Relaxed surfaces of Pr2WC2 (P42/mnm)

Miller indices refer to the conventional cell with roughly a = 5.8 Å, c = 10.6 Å. A slab's termination, or an adsorbate's site, needn't be the most stable one. Unless it was free, the lattice is the bulk crystal's, which may come from another functional.

A (001) slab (8 C, 8 Pr and 4 W atoms), relaxed in r2SCAN:
20
Lattice="5.8351 0 0 0 5.8351 0 0 0 24.1329" pbc="T T F"
Pr 1.247 1.247 7.702
Pr 4.588 4.588 7.702
C 2.918 2.918 8.072
C 2.918 0 9.335
C 0 2.918 9.335
W 3.961 1.874 9.438
W 1.874 3.961 9.438
C 2.918 2.918 10.911
Pr 1.128 1.128 11.065
Pr 4.707 4.707 11.065
Pr 4.046 1.789 13.068
Pr 1.789 4.046 13.068
C 0 0 13.222
W 1.043 1.043 14.695
W 4.792 4.792 14.695
C 2.918 0 14.798
C 0 2.918 14.798
C 0 0 16.061
Pr 4.164 1.671 16.431
Pr 1.671 4.164 16.431

A (001) slab with H added as an adsorbate (16 C, 1 H, 16 Pr and 8 W atoms), relaxed in r2SCAN with the first 20 atoms held:
41
Lattice="5.8351 5.8351 0 -5.8351 5.8351 0 0 0 24.1329" pbc="T T F"
Pr 1.247 1.247 6.452
Pr -1.247 4.588 6.452
Pr 4.588 4.588 6.452
Pr 1.247 7.082 6.452
C -2.918 2.918 6.822
C 2.918 2.918 6.822
C 0 2.918 8.085
C -2.918 5.835 8.085
C 2.918 5.835 8.085
C 0 8.753 8.085
W -1.874 1.874 8.188
W -3.961 3.961 8.188
W 1.874 3.961 8.188
W -1.874 7.709 8.188
C -2.918 2.918 9.661
C 2.918 2.918 9.661
Pr 1.128 1.128 9.815
Pr -1.128 4.707 9.815
Pr 4.707 4.707 9.815
Pr 1.128 6.963 9.815
Pr -1.789 1.789 11.807
Pr -4.046 4.046 11.807
Pr 1.785 4.05 11.821
Pr -1.785 7.62 11.821
C 0 0 11.965
C 0 5.835 12.001
W 1.043 1.043 13.43
W 4.792 4.792 13.43
C 0 2.911 13.541
W -1.043 4.792 13.477
C -2.924 5.835 13.542
C 2.924 5.835 13.541
W 1.043 6.878 13.477
C -0.001 8.759 13.541
C 0 0 14.812
C 0 5.835 14.822
Pr -1.67 1.67 15.162
Pr 1.724 4.111 15.185
Pr -4.166 4.165 15.163
Pr -1.725 7.56 15.185
H 2.916 2.917 16.875

A (001) slab with H added as an adsorbate (16 C, 1 H, 16 Pr and 8 W atoms), relaxed in r2SCAN with the first 20 atoms held:
41
Lattice="5.8351 5.8351 0 -5.8351 5.8351 0 0 0 24.1329" pbc="T T F"
Pr 1.247 1.247 6.452
Pr -1.247 4.588 6.452
Pr 4.588 4.588 6.452
Pr 1.247 7.082 6.452
C -2.918 2.918 6.822
C 2.918 2.918 6.822
C 0 2.918 8.085
C -2.918 5.835 8.085
C 2.918 5.835 8.085
C 0 8.753 8.085
W -1.874 1.874 8.188
W -3.961 3.961 8.188
W 1.874 3.961 8.188
W -1.874 7.709 8.188
C -2.918 2.918 9.661
C 2.918 2.918 9.661
Pr 1.128 1.128 9.815
Pr -1.128 4.707 9.815
Pr 4.707 4.707 9.815
Pr 1.128 6.963 9.815
Pr -1.778 1.797 11.808
Pr 1.773 4.043 11.819
Pr -4.038 4.057 11.808
Pr -1.792 7.608 11.819
C 0.005 0.005 11.958
C 0.007 5.842 11.966
W 4.79 4.79 13.411
W 1.041 6.876 13.421
W 1.039 1.039 13.452
W -1.051 4.784 13.535
C 2.924 5.84 13.516
C 0.005 8.759 13.516
C 0.036 2.911 13.559
C -2.925 5.871 13.559
C 0 0 14.795
C 0.044 5.879 14.843
H -1.854 3.981 15.13
Pr 1.718 4.205 15.192
Pr 4.158 7.495 15.194
Pr -1.63 7.553 15.192
Pr 1.66 9.993 15.194
